Relaxed point defects in NaBiPb2Se4 (C2/m)

Each is one defect in a periodic cell, named by the atoms that it adds and removes. Nearby atoms may have rearranged, and its site needn't be the most stable one. Unless it was free, the lattice is the bulk crystal's, which may come from another functional.

One Pb vacancy (Bi8Na8Pb15Se32), relaxed in r2SCAN+rVV10:
63
Lattice="1.3586 8.4941 -7.3634 1.3586 -8.4941 -7.3634 -16.9485 0 14.8587" pbc="T T T"
Se 0.224 0 -10.111
Se -3.836 0 -8.327
Na 1.363 -4.245 -7.383
Na 1.363 4.245 -7.383
Se -0.572 -6.357 -6.365
Se -0.563 -2.125 -6.365
Se -0.563 2.125 -6.365
Se -0.572 6.357 -6.365
Pb -2.436 -4.244 -5.504
Pb -2.481 0 -5.498
Pb -2.436 4.244 -5.504
Se -4.589 -2.106 -4.541
Se -4.589 2.106 -4.541
Bi 0.674 -2.142 -3.685
Bi -6.447 0 -3.695
Bi 0.674 2.142 -3.685
Se -1.174 -4.234 -2.803
Se -8.288 -2.133 -2.753
Se -1.151 0 -2.783
Se -8.288 2.133 -2.753
Se -1.174 4.234 -2.803
Pb -3.297 -6.365 -1.8
Pb -3.309 -2.117 -1.777
Pb -10.422 0 -1.751
Pb -3.309 2.117 -1.777
Pb -3.297 6.365 -1.8
Se -5.209 -4.252 -0.967
Se -5.209 4.252 -0.967
Se -5.171 0 -0.891
Na -7.122 -2.116 0.038
Na -7.122 2.116 0.038
Na -7.144 -6.378 0.052
Na -7.144 6.378 0.052
Na -14.225 0 0.169
Se -9.053 -4.23 1.06
Se -9.04 0 1.071
Se -9.053 4.23 1.06
Pb -3.786 0 1.818
Pb -10.945 -2.092 1.962
Pb -10.945 2.092 1.962
Se -5.959 -2.11 2.834
Se -5.959 2.11 2.834
Se -13.071 -4.238 2.907
Se -13.069 0 2.902
Se -13.071 4.238 2.907
Bi -7.842 -4.202 3.754
Bi -7.812 0 3.75
Bi -7.842 4.202 3.754
Bi -14.803 -2.057 3.893
Bi -14.803 2.057 3.893
Se -9.622 -2.139 4.629
Se -9.622 2.139 4.629
Pb -11.819 -4.182 5.654
Pb -11.819 4.182 5.654
Se -13.661 -6.385 6.452
Se -13.708 -2.189 6.496
Se -13.708 2.189 6.496
Se -13.661 6.385 6.452
Na -15.527 0 7.477
Se -10.365 0 8.484
Pb -12.28 -2.102 9.201
Pb -12.28 2.102 9.201
Se -14.429 0 10.259
